Relaxed structures from a DFT study of a vacancy of N next to a vacancy of Si in Si2N2O (Cmc21)

They can include metastable forms and reference structures, such as a clean host or a free molecule. Learned potentials proposed many of the starting structures, and made any amorphous part.

A periodic cell (N63O32Si63, charge +1, net moment 2 μB), relaxed in HSE06:
158
Lattice="-4.4433 -8.2584 -9.7141 4.4433 8.2584 -9.7141 13.33 2.7528 0" pbc="T T T"
N 1.913 -0.657 -17.752
N 6.421 2.08 -17.761
N 11.385 2.073 -17.709
O 13.295 3.921 -17.154
O 8.914 1.152 -17.141
Si 1.544 0.854 -16.997
Si 7.332 0.858 -16.968
Si 10.491 0.839 -16.908
Si 11.737 3.558 -16.902
N 2.477 3.48 -15.417
N 2.45 -2.057 -15.318
N 1.94 0.697 -15.332
N 6.899 0.692 -15.309
N 6.363 3.432 -15.328
N 10.861 0.687 -15.21
N 11.363 3.389 -15.191
O 8.87 -1.131 -14.846
O 8.857 4.372 -14.82
O 4.397 1.655 -14.724
O -0.012 -1.099 -14.631
Si 10.448 -0.867 -14.565
Si 2.812 1.976 -14.591
Si 7.281 4.677 -14.577
Si 10.425 4.675 -14.556
Si 1.576 -0.797 -14.535
Si 7.309 -0.804 -14.546
Si 5.986 1.935 -14.547
Si 11.75 1.903 -14.324
N 15.333 7.65 -12.986
N 2.49 -3.428 -12.898
N 6.403 -3.428 -12.902
N 10.775 -0.849 -12.896
N 6.955 -0.683 -12.87
N 1.983 -0.642 -12.872
N 2.319 2.137 -12.933
N 6.425 2.07 -12.887
N 6.925 4.822 -12.899
N 10.61 4.794 -12.852
N 11.5 1.778 -12.516
O 0.014 -4.397 -12.43
O 4.46 -1.611 -12.402
O 4.429 3.825 -12.39
O 8.915 1.093 -12.275
O 8.876 6.676 -12.287
Si -1.541 -4.784 -12.194
Si 1.587 -4.697 -12.155
Si 2.833 3.614 -12.168
Si 2.893 -1.925 -12.144
Si 6.025 -1.931 -12.127
Si 1.561 0.842 -12.082
Si 7.319 0.82 -12.112
Si 6.014 3.57 -12.135
Si 7.295 6.324 -12.132
Si 10.45 6.336 -12.103
Si 10.406 0.535 -11.946
O 13.228 3.696 -11.925
Si 12.358 2.502 -11.212
N -1.925 -4.874 -10.529
N 1.954 -4.85 -10.481
N 6.951 -4.829 -10.466
N 2.55 -2.098 -10.47
N 2.065 0.678 -10.457
N 6.416 3.436 -10.468
N 2.483 3.461 -10.483
N 10.925 6.095 -10.45
N 6.919 6.178 -10.459
N 11.357 8.893 -10.476
N 15.287 8.953 -10.477
N 6.373 -2.089 -10.446
N 6.934 0.669 -10.445
O 0.067 -1.106 -10.295
O 8.898 4.352 -9.953
O 0.001 -6.682 -9.92
O 4.457 -3.956 -9.937
O 8.868 -1.194 -9.93
Si 10.453 -0.825 -9.923
O 4.474 1.662 -9.939
O 4.431 7.101 -9.935
O 13.349 7.128 -9.894
Si 1.621 -0.838 -9.774
Si -1.577 -6.361 -9.73
Si 1.576 -6.355 -9.711
Si 2.89 -3.614 -9.717
Si 6.021 -3.606 -9.683
Si 7.3 -0.847 -9.699
Si 6.044 1.937 -9.7
Si 2.906 1.963 -9.714
N 11.241 2.988 -9.714
Si 7.311 4.684 -9.704
Si 5.999 7.426 -9.708
Si 11.774 7.414 -9.681
Si 14.921 7.461 -9.685
Si 16.196 10.19 -9.683
Si 10.432 4.678 -9.606
N 11.257 2.428 -8.437
N 10.949 -0.573 -8.258
N -2.005 -6.155 -8.077
N 1.891 -0.711 -8.079
N 2.495 2.081 -8.051
N 6.375 -3.46 -7.994
N 2.503 -3.443 -8.05
N 6.947 -0.686 -8.026
N 6.424 2.087 -8.034
N 6.953 4.844 -8.029
N 10.786 4.962 -7.975
N 11.376 7.622 -8.021
N 15.306 7.604 -8.005
O 8.918 1.181 -7.667
O 0.008 -4.371 -7.58
O 13.325 3.907 -7.552
O 4.436 -1.59 -7.509
Si 10.495 0.884 -7.512
O 4.456 3.892 -7.525
O 8.842 6.753 -7.487
Si -1.574 -4.634 -7.383
Si 1.576 -4.679 -7.295
Si 2.859 -1.932 -7.304
Si 6.012 -1.93 -7.273
Si 1.579 0.818 -7.321
Si 7.344 0.833 -7.304
Si 2.883 3.581 -7.277
Si 6.029 3.589 -7.279
Si 11.748 3.758 -7.295
Si 7.279 6.368 -7.271
Si 10.407 6.454 -7.227
N 10.893 0.752 -5.815
N 1.966 0.655 -5.656
N 11.361 3.474 -5.663
N 2.466 -2.085 -5.635
N 6.421 -2.088 -5.608
N 6.984 0.69 -5.626
N 2.495 3.407 -5.616
N 6.399 3.439 -5.61
N 10.8 6.233 -5.575
O -0.011 -1.105 -5.134
O 8.915 -1.074 -5.128
O 4.472 1.587 -5.146
O 8.873 4.387 -5.102
Si 10.492 -0.749 -4.957
Si 1.567 -0.836 -4.879
Si 7.332 -0.828 -4.866
Si 2.897 1.884 -4.895
Si 6.038 1.921 -4.872
Si 11.751 1.966 -4.915
Si 7.297 4.694 -4.855
Si 10.438 4.711 -4.853
N 1.927 -0.718 -3.202
N 6.959 -0.718 -3.181
N 2.549 1.972 -3.218
N 6.408 2.049 -3.195
N 11.353 2.102 -3.24
O 8.889 1.132 -2.654
O 13.336 3.887 -2.682
Si 1.574 0.79 -2.446
Si 7.32 0.804 -2.426
Si 10.472 0.852 -2.444
Si 11.761 3.582 -2.433
N 1.947 0.656 -0.773

A periodic cell (N63O32Si63, net moment 1 μB), relaxed in HSE06:
158
Lattice="-4.4433 -8.2584 -9.7141 4.4433 8.2584 -9.7141 13.33 2.7528 0" pbc="T T T"
N 1.926 -0.652 -17.752
N 6.417 2.072 -17.763
N 11.375 2.074 -17.709
O 13.295 3.91 -17.157
O 8.908 1.142 -17.137
Si 7.324 0.841 -16.975
Si 1.548 0.858 -16.998
Si 10.488 0.838 -16.902
Si 11.736 3.555 -16.898
N 2.468 3.488 -15.421
N 2.46 -2.057 -15.316
N 1.943 0.7 -15.334
N 6.892 0.689 -15.314
N 6.358 3.431 -15.332
N 10.867 0.695 -15.205
N 11.365 3.39 -15.189
O 8.873 -1.119 -14.84
O 8.852 4.366 -14.83
O 4.393 1.663 -14.727
O -0.005 -1.094 -14.635
Si 10.451 -0.856 -14.557
Si 7.305 -0.808 -14.554
Si 5.984 1.933 -14.551
Si 2.807 1.987 -14.595
Si 7.277 4.676 -14.582
Si 10.42 4.671 -14.56
Si 1.583 -0.795 -14.534
Si 11.758 1.909 -14.298
N 15.327 7.651 -12.992
N 2.497 -3.431 -12.897
N 6.411 -3.431 -12.91
N 10.785 -0.83 -12.891
N 6.954 -0.683 -12.876
N 1.995 -0.64 -12.875
N 2.321 2.137 -12.935
N 6.425 2.07 -12.89
N 6.92 4.823 -12.903
N 10.593 4.787 -12.859
N 11.514 1.801 -12.502
O 0.018 -4.402 -12.427
O 4.463 -1.617 -12.404
O 4.425 3.826 -12.396
O 8.918 1.093 -12.28
O 8.874 6.67 -12.281
Si -1.543 -4.772 -12.189
Si 1.591 -4.701 -12.155
Si 2.827 3.615 -12.175
Si 2.895 -1.925 -12.142
Si 6.029 -1.936 -12.135
Si 1.555 0.842 -12.082
Si 7.325 0.819 -12.115
Si 6.01 3.57 -12.137
Si 7.293 6.323 -12.131
Si 10.449 6.317 -12.088
Si 10.421 0.563 -11.934
O 13.238 3.709 -11.932
Si 12.339 2.559 -11.144
N -1.929 -4.863 -10.527
N 1.961 -4.859 -10.482
N 6.947 -4.83 -10.47
N 2.561 -2.098 -10.466
N 6.373 -2.092 -10.451
N 2.073 0.678 -10.458
N 6.405 3.44 -10.469
N 2.484 3.463 -10.485
N 6.899 6.182 -10.464
N 11.344 8.873 -10.476
N 15.286 8.952 -10.478
N 6.935 0.67 -10.449
N 10.925 6.056 -10.448
O 0.09 -1.115 -10.327
O 4.478 1.661 -9.958
O 8.872 4.379 -9.956
O -0.006 -6.676 -9.92
O 4.458 -3.961 -9.929
O 8.865 -1.195 -9.939
Si 10.452 -0.805 -9.915
O 4.426 7.11 -9.921
O 13.347 7.129 -9.899
Si 1.613 -0.838 -9.777
N 11.237 2.994 -9.78
Si 1.573 -6.366 -9.714
Si -1.584 -6.348 -9.728
Si 2.888 -3.615 -9.717
Si 6.022 -3.606 -9.685
Si 7.3 -0.846 -9.702
Si 6.045 1.938 -9.703
Si 2.912 1.962 -9.718
Si 7.303 4.691 -9.705
Si 5.997 7.433 -9.706
Si 11.762 7.38 -9.686
Si 14.917 7.459 -9.686
Si 16.188 10.19 -9.682
Si 10.438 4.583 -9.618
N 11.334 2.359 -8.363
N 10.931 -0.553 -8.255
N -2.015 -6.143 -8.078
N 2.492 -3.446 -8.052
N 1.887 -0.704 -8.079
N 6.376 -3.463 -7.995
N 6.929 -0.688 -8.033
N 2.529 2.08 -8.05
N 6.41 2.085 -8.033
N 6.941 4.848 -8.029
N 10.793 4.918 -7.983
N 11.375 7.603 -8.026
N 15.305 7.604 -8.005
O 8.897 1.158 -7.662
O -0.001 -4.377 -7.581
Si 10.511 0.972 -7.553
O 4.427 -1.602 -7.514
O 4.458 3.91 -7.508
O 13.36 3.999 -7.53
O 8.853 6.733 -7.49
Si -1.595 -4.607 -7.392
Si 1.564 -4.685 -7.299
Si 2.847 -1.931 -7.308
Si 6.005 -1.933 -7.277
Si 1.582 0.833 -7.322
Si 7.342 0.827 -7.305
Si 2.886 3.583 -7.275
Si 6.03 3.589 -7.276
Si 11.784 3.69 -7.339
Si 7.289 6.366 -7.272
Si 10.422 6.406 -7.247
N 10.881 0.763 -5.821
N 1.977 0.654 -5.655
N 11.397 3.474 -5.669
N 2.465 -2.085 -5.637
N 6.412 -2.091 -5.612
N 6.969 0.682 -5.627
N 2.489 3.412 -5.614
N 6.411 3.437 -5.608
N 10.809 6.226 -5.585
O -0.006 -1.119 -5.118
O 8.906 -1.076 -5.123
O 4.471 1.602 -5.139
O 8.888 4.382 -5.1
Si 10.484 -0.729 -4.973
Si 1.569 -0.834 -4.879
Si 7.324 -0.833 -4.864
Si 2.894 1.891 -4.891
Si 6.04 1.92 -4.871
Si 11.75 1.964 -4.926
Si 7.314 4.692 -4.856
Si 10.464 4.696 -4.872
N 1.936 -0.712 -3.203
N 6.95 -0.729 -3.179
N 2.543 1.983 -3.215
N 6.41 2.044 -3.194
N 11.351 2.099 -3.242
O 13.337 3.882 -2.677
O 8.884 1.125 -2.644
Si 1.576 0.793 -2.445
Si 7.314 0.791 -2.423
Si 10.47 0.85 -2.448
Si 11.759 3.578 -2.439
N 1.945 0.663 -0.771

A periodic cell (N63O32Si63, charge +1, net moment 2 μB), relaxed in DD-r2SCAN (31.1% exact exchange):
158
Lattice="-4.4162 -8.2106 -9.6588 4.4162 8.2106 -9.6588 13.2486 2.7369 0" pbc="T T T"
N 1.896 -0.658 -17.652
N 6.38 2.064 -17.66
N 11.323 2.057 -17.609
O 13.214 3.899 -17.063
O 8.862 1.145 -17.05
Si 1.534 0.847 -16.904
Si 7.29 0.851 -16.874
Si 10.429 0.832 -16.815
Si 11.667 3.536 -16.809
N 2.47 3.46 -15.33
N 2.442 -2.045 -15.231
N 1.924 0.693 -15.247
N 6.864 0.689 -15.223
N 6.319 3.412 -15.241
N 10.791 0.68 -15.125
N 11.3 3.367 -15.106
O 8.816 -1.13 -14.769
O 8.804 4.343 -14.742
O -0.011 -1.099 -14.554
O 4.371 1.64 -14.643
Si 10.384 -0.867 -14.485
Si 1.566 -0.795 -14.455
Si 7.265 -0.802 -14.466
Si 5.95 1.92 -14.466
Si 2.796 1.962 -14.511
Si 7.239 4.646 -14.496
Si 10.362 4.641 -14.476
Si 11.68 1.888 -14.245
N 2.308 2.122 -12.861
N 15.237 7.604 -12.914
N 2.481 -3.411 -12.825
N 6.36 -3.412 -12.829
N 10.704 -0.849 -12.824
N 6.919 -0.683 -12.798
N 1.965 -0.641 -12.8
N 6.382 2.054 -12.813
N 6.89 4.79 -12.825
N 10.542 4.761 -12.778
O 0.015 -4.37 -12.367
N 11.434 1.764 -12.45
O 4.433 -1.601 -12.335
O 4.403 3.801 -12.327
O 8.862 1.086 -12.212
O 8.825 6.637 -12.221
Si -1.529 -4.757 -12.128
Si 1.577 -4.671 -12.088
Si 2.876 -1.914 -12.077
Si 5.988 -1.92 -12.06
Si 5.979 3.548 -12.068
Si 2.818 3.592 -12.102
Si 7.254 6.286 -12.065
Si 1.548 0.838 -12.016
Si 7.276 0.814 -12.045
Si 10.388 6.298 -12.033
Si 10.342 0.532 -11.884
O 13.146 3.673 -11.858
Si 12.279 2.488 -11.15
N -1.906 -4.846 -10.471
N 1.937 -4.822 -10.422
N 6.915 -4.801 -10.407
N 2.538 -2.086 -10.411
N 6.331 -2.077 -10.387
N 2.048 0.673 -10.398
N 6.9 0.664 -10.385
N 2.475 3.441 -10.424
N 6.373 3.416 -10.408
N 6.883 6.143 -10.401
N 10.856 6.059 -10.39
N 11.295 8.842 -10.417
N 15.19 8.902 -10.419
O 0.067 -1.099 -10.243
O 0.002 -6.649 -9.868
O 4.431 -3.936 -9.887
O 8.818 -1.192 -9.878
Si 10.393 -0.822 -9.868
O 4.448 1.646 -9.888
O 8.844 4.325 -9.903
O 4.404 7.055 -9.886
O 13.27 7.083 -9.843
Si -1.566 -6.327 -9.677
Si 1.566 -6.322 -9.658
Si 2.873 -3.595 -9.665
Si 1.608 -0.837 -9.719
Si 2.891 1.947 -9.661
N 11.178 2.974 -9.667
Si 7.269 4.655 -9.652
Si 5.962 7.381 -9.656
Si 5.984 -3.587 -9.63
Si 7.26 -0.846 -9.645
Si 6.008 1.922 -9.647
Si 10.368 4.647 -9.555
Si 11.706 7.369 -9.627
Si 14.832 7.415 -9.633
Si 16.099 10.128 -9.631
N 11.192 2.411 -8.395
N 10.88 -0.573 -8.211
N -1.987 -6.123 -8.033
N 2.496 -3.428 -8.004
N 1.875 -0.712 -8.033
N 6.912 -0.687 -7.979
N 2.487 2.064 -8.006
N 6.382 2.07 -7.989
N 6.917 4.812 -7.984
N 11.313 7.573 -7.975
N 15.21 7.556 -7.961
N 6.331 -3.445 -7.949
N 10.714 4.929 -7.93
O 8.865 1.175 -7.629
O 0.011 -4.348 -7.543
O 4.411 -1.58 -7.469
Si 10.431 0.876 -7.472
O 4.431 3.868 -7.489
O 13.245 3.884 -7.516
O 8.788 6.716 -7.451
Si 1.568 -4.654 -7.256
Si -1.561 -4.609 -7.344
Si 2.844 -1.923 -7.264
Si 1.57 0.811 -7.282
Si 7.303 0.826 -7.264
Si 11.679 3.738 -7.256
Si 5.976 -1.921 -7.232
Si 2.869 3.558 -7.239
Si 5.994 3.566 -7.239
Si 7.235 6.33 -7.232
Si 10.342 6.416 -7.189
N 10.824 0.748 -5.784
N 2.457 -2.074 -5.603
N 6.379 -2.079 -5.575
N 1.95 0.651 -5.624
N 6.949 0.685 -5.594
N 2.486 3.386 -5.585
N 6.356 3.418 -5.578
N 11.298 3.455 -5.633
N 10.729 6.198 -5.544
O -0.009 -1.103 -5.11
O 8.863 -1.071 -5.105
O 4.447 1.572 -5.124
O 8.82 4.356 -5.077
Si 1.558 -0.835 -4.853
Si 10.43 -0.746 -4.931
Si 2.883 1.87 -4.869
Si 11.681 1.954 -4.89
Si 7.291 -0.827 -4.839
Si 6.001 1.906 -4.846
Si 7.254 4.664 -4.83
Si 10.374 4.681 -4.827
N 1.912 -0.717 -3.185
N 6.924 -0.72 -3.163
N 2.541 1.956 -3.201
N 6.364 2.033 -3.177
N 11.289 2.087 -3.223
O 13.256 3.866 -2.673
O 8.836 1.126 -2.646
Si 1.565 0.784 -2.435
Si 7.277 0.798 -2.415
Si 10.408 0.847 -2.433
Si 11.691 3.562 -2.421
N 1.931 0.653 -0.77

A periodic cell (N63O32Si63, net moment 1 μB), relaxed in DD-r2SCAN (31.1% exact exchange):
158
Lattice="-4.4162 -8.2106 -9.6588 4.4162 8.2106 -9.6588 13.2486 2.7369 0" pbc="T T T"
N 1.909 -0.652 -17.65
N 6.377 2.057 -17.661
N 11.313 2.058 -17.609
O 13.215 3.889 -17.064
O 8.857 1.136 -17.043
Si 7.282 0.836 -16.879
Si 1.539 0.853 -16.903
Si 10.426 0.832 -16.807
Si 11.666 3.533 -16.804
N 2.461 3.47 -15.333
N 2.453 -2.044 -15.229
N 1.928 0.697 -15.247
N 6.857 0.686 -15.226
N 6.316 3.412 -15.244
N 10.798 0.689 -15.119
N 11.303 3.369 -15.103
O 8.819 -1.116 -14.762
O 8.799 4.338 -14.75
O -0.003 -1.094 -14.558
O 4.368 1.649 -14.645
Si 10.387 -0.855 -14.476
Si 1.574 -0.792 -14.453
Si 7.262 -0.805 -14.472
Si 5.948 1.92 -14.468
Si 2.792 1.974 -14.514
Si 7.235 4.647 -14.499
Si 10.357 4.638 -14.479
Si 11.689 1.895 -14.22
N 2.311 2.124 -12.862
N 15.232 7.606 -12.918
N 2.488 -3.414 -12.823
N 6.369 -3.413 -12.836
N 10.714 -0.831 -12.818
N 6.918 -0.682 -12.802
N 1.979 -0.638 -12.801
N 6.383 2.055 -12.815
N 6.885 4.792 -12.828
N 10.528 4.754 -12.784
O 0.019 -4.374 -12.362
N 11.448 1.786 -12.436
O 4.437 -1.606 -12.336
O 4.4 3.804 -12.331
O 8.866 1.086 -12.216
O 8.824 6.631 -12.214
Si -1.53 -4.744 -12.121
Si 1.582 -4.673 -12.087
Si 2.879 -1.913 -12.074
Si 5.993 -1.925 -12.066
Si 5.975 3.549 -12.068
Si 2.812 3.595 -12.107
Si 7.253 6.287 -12.062
Si 1.544 0.838 -12.015
Si 7.283 0.814 -12.047
Si 10.388 6.28 -12.016
Si 10.358 0.559 -11.87
O 13.157 3.687 -11.866
Si 12.262 2.543 -11.086
N -1.909 -4.834 -10.467
N 1.944 -4.829 -10.422
N 6.912 -4.801 -10.409
N 2.549 -2.084 -10.406
N 6.332 -2.078 -10.391
N 2.056 0.675 -10.398
N 6.901 0.666 -10.388
N 2.477 3.444 -10.425
N 6.363 3.421 -10.408
N 10.857 6.023 -10.386
N 6.863 6.147 -10.404
N 11.282 8.823 -10.415
N 15.19 8.902 -10.419
O 0.091 -1.108 -10.275
O -0.004 -6.641 -9.867
O 4.432 -3.94 -9.878
O 8.815 -1.191 -9.885
Si 10.391 -0.801 -9.858
O 4.453 1.647 -9.906
O 8.82 4.353 -9.903
O 4.401 7.066 -9.871
O 13.268 7.086 -9.847
Si -1.572 -6.313 -9.674
Si 1.565 -6.331 -9.659
Si 2.873 -3.595 -9.663
Si 1.601 -0.835 -9.721
Si 2.898 1.948 -9.664
N 11.175 2.983 -9.729
Si 7.261 4.662 -9.65
Si 5.961 7.389 -9.652
Si 5.985 -3.586 -9.631
Si 7.26 -0.844 -9.647
Si 6.01 1.924 -9.648
Si 10.374 4.556 -9.564
Si 11.695 7.336 -9.631
Si 14.828 7.414 -9.633
Si 16.092 10.13 -9.629
N 11.269 2.342 -8.313
N 10.863 -0.552 -8.207
N -1.997 -6.11 -8.032
N 2.485 -3.429 -8.005
N 1.872 -0.703 -8.031
N 6.894 -0.689 -7.985
N 2.521 2.064 -8.004
N 6.369 2.069 -7.986
N 6.906 4.817 -7.983
N 11.313 7.556 -7.979
N 15.21 7.557 -7.959
N 6.333 -3.447 -7.949
N 10.721 4.887 -7.936
O 8.844 1.151 -7.623
O 0.002 -4.353 -7.543
O 4.402 -1.591 -7.473
Si 10.449 0.966 -7.512
O 4.434 3.887 -7.469
O 13.28 3.979 -7.493
O 8.8 6.698 -7.452
Si -1.582 -4.581 -7.351
Si 1.557 -4.659 -7.258
Si 2.832 -1.92 -7.267
Si 1.573 0.828 -7.281
Si 7.3 0.821 -7.264
Si 11.714 3.67 -7.298
Si 5.969 -1.923 -7.234
Si 2.872 3.561 -7.235
Si 5.995 3.567 -7.235
Si 7.246 6.329 -7.232
Si 10.358 6.369 -7.207
N 10.812 0.761 -5.788
N 2.457 -2.073 -5.604
N 6.371 -2.08 -5.577
N 1.961 0.651 -5.622
N 6.934 0.678 -5.593
N 2.481 3.392 -5.582
N 6.369 3.417 -5.575
N 11.336 3.456 -5.636
N 10.738 6.192 -5.552
O -0.004 -1.116 -5.092
O 8.855 -1.074 -5.098
O 4.446 1.589 -5.115
O 8.836 4.352 -5.074
Si 1.56 -0.831 -4.851
Si 10.422 -0.725 -4.946
Si 2.879 1.877 -4.865
Si 11.681 1.952 -4.899
Si 7.283 -0.831 -4.836
Si 6.004 1.907 -4.844
Si 7.272 4.664 -4.829
Si 10.402 4.668 -4.845
N 1.922 -0.71 -3.184
N 6.915 -0.73 -3.159
N 2.536 1.968 -3.197
N 6.366 2.029 -3.175
N 11.288 2.086 -3.223
O 13.258 3.861 -2.667
O 8.831 1.12 -2.635
Si 1.569 0.788 -2.433
Si 7.271 0.785 -2.41
Si 10.407 0.846 -2.435
Si 11.691 3.558 -2.426
N 1.93 0.66 -0.767

A periodic cell (N63O32Si63, charge +1, net moment 2 μB), relaxed in r2SCAN:
158
Lattice="-4.4423 -8.2515 -9.7119 4.4423 8.2515 -9.7119 13.327 2.7505 0" pbc="T T T"
N 6.409 2.072 -17.754
N 1.9 -0.663 -17.746
N 11.399 2.066 -17.703
O 8.914 1.169 -17.155
O 13.293 3.939 -17.166
Si 1.542 0.854 -16.995
Si 7.335 0.857 -16.966
Si 10.488 0.838 -16.908
Si 11.739 3.557 -16.901
N 2.491 3.479 -15.41
N 2.466 -2.053 -15.312
N 1.928 0.698 -15.327
N 6.913 0.694 -15.303
N 6.351 3.431 -15.322
N 10.846 0.685 -15.206
N 11.375 3.387 -15.186
O 8.867 -1.154 -14.859
O 8.859 4.344 -14.827
O 4.397 1.631 -14.731
O -0.01 -1.124 -14.646
Si 10.442 -0.873 -14.563
Si 2.814 1.97 -14.589
Si 7.285 4.668 -14.573
Si 1.575 -0.801 -14.534
Si 7.309 -0.808 -14.545
Si 5.985 1.928 -14.545
Si 10.425 4.663 -14.547
Si 11.751 1.894 -14.325
N 15.317 7.64 -12.98
N 2.504 -3.431 -12.892
N 6.391 -3.43 -12.896
N 10.759 -0.856 -12.891
N 6.967 -0.689 -12.865
N 1.972 -0.646 -12.869
N 2.327 2.132 -12.929
N 6.414 2.063 -12.881
N 6.936 4.813 -12.893
N 10.596 4.779 -12.844
N 11.505 1.77 -12.52
O 0.014 -4.373 -12.443
O 4.459 -1.591 -12.409
O 4.429 3.836 -12.405
O 8.915 1.108 -12.287
O 8.879 6.682 -12.3
Si -1.536 -4.778 -12.193
Si 1.584 -4.692 -12.153
Si 2.835 3.613 -12.167
Si 2.895 -1.922 -12.142
Si 6.021 -1.928 -12.125
Si 1.557 0.842 -12.081
Si 7.321 0.819 -12.11
Si 6.012 3.567 -12.133
Si 7.299 6.318 -12.13
Si 10.453 6.322 -12.103
Si 10.401 0.536 -11.946
O 13.219 3.701 -11.929
Si 12.353 2.5 -11.213
N -1.91 -4.866 -10.525
N 1.942 -4.844 -10.476
N 6.965 -4.821 -10.461
N 2.558 -2.094 -10.464
N 2.055 0.679 -10.452
N 6.402 3.436 -10.462
N 2.498 3.46 -10.478
N 6.932 6.177 -10.455
N 11.37 8.888 -10.47
N 15.271 8.95 -10.472
N 6.36 -2.085 -10.441
N 6.949 0.67 -10.44
N 10.915 6.09 -10.446
O 0.066 -1.114 -10.3
O 4.457 -3.972 -9.951
O 4.476 1.637 -9.953
O 8.895 4.331 -9.965
O 0.002 -6.699 -9.932
O 8.869 -1.218 -9.939
Si 10.452 -0.825 -9.92
O 4.431 7.072 -9.95
O 13.349 7.1 -9.907
Si 1.617 -0.841 -9.77
Si -1.573 -6.358 -9.729
Si 1.574 -6.355 -9.71
Si 2.892 -3.615 -9.717
Si 6.018 -3.607 -9.682
Si 7.304 -0.851 -9.697
Si 6.042 1.93 -9.699
Si 2.911 1.956 -9.713
N 11.238 2.983 -9.725
Si 7.312 4.677 -9.703
Si 5.996 7.417 -9.708
Si 11.778 7.404 -9.68
Si 14.918 7.451 -9.685
Si 16.197 10.178 -9.683
Si 10.426 4.667 -9.608
N 11.265 2.416 -8.427
N 10.936 -0.578 -8.251
N -1.99 -6.155 -8.073
N 1.88 -0.717 -8.073
N 6.361 -3.464 -7.99
N 2.519 -3.447 -8.045
N 6.958 -0.692 -8.021
N 2.511 2.072 -8.047
N 6.411 2.079 -8.029
N 6.964 4.835 -8.025
N 10.769 4.949 -7.971
N 11.388 7.607 -8.016
N 15.292 7.591 -8.002
O 8.915 1.193 -7.678
O 0.012 -4.351 -7.592
O 13.326 3.923 -7.568
O 4.437 -1.571 -7.52
Si 10.492 0.886 -7.511
O 4.457 3.906 -7.537
O 8.841 6.767 -7.503
Si -1.568 -4.63 -7.381
Si 1.576 -4.676 -7.294
Si 2.863 -1.931 -7.303
Si 6.009 -1.929 -7.271
Si 1.578 0.818 -7.32
Si 7.345 0.831 -7.302
Si 2.887 3.578 -7.277
Si 6.027 3.586 -7.278
Si 11.75 3.755 -7.296
Si 7.281 6.364 -7.272
Si 10.403 6.447 -7.229
N 10.879 0.754 -5.81
N 1.954 0.657 -5.651
N 11.377 3.476 -5.658
N 2.482 -2.082 -5.63
N 6.408 -2.087 -5.603
N 6.995 0.69 -5.621
N 2.507 3.405 -5.612
N 6.386 3.437 -5.605
N 10.783 6.231 -5.572
O 4.473 1.564 -5.161
O -0.008 -1.128 -5.146
O 8.914 -1.095 -5.142
O 8.873 4.359 -5.114
Si 10.489 -0.752 -4.956
Si 1.567 -0.841 -4.878
Si 7.334 -0.833 -4.865
Si 2.901 1.878 -4.894
Si 6.034 1.914 -4.871
Si 11.754 1.961 -4.915
Si 7.301 4.685 -4.855
Si 10.434 4.703 -4.853
N 1.918 -0.722 -3.198
N 6.971 -0.725 -3.178
N 2.565 1.965 -3.215
N 6.392 2.041 -3.191
N 11.366 2.096 -3.237
O 8.887 1.152 -2.668
O 13.336 3.904 -2.697
Si 1.574 0.791 -2.447
Si 7.322 0.804 -2.427
Si 10.467 0.854 -2.445
Si 11.764 3.582 -2.434
N 1.934 0.66 -0.771
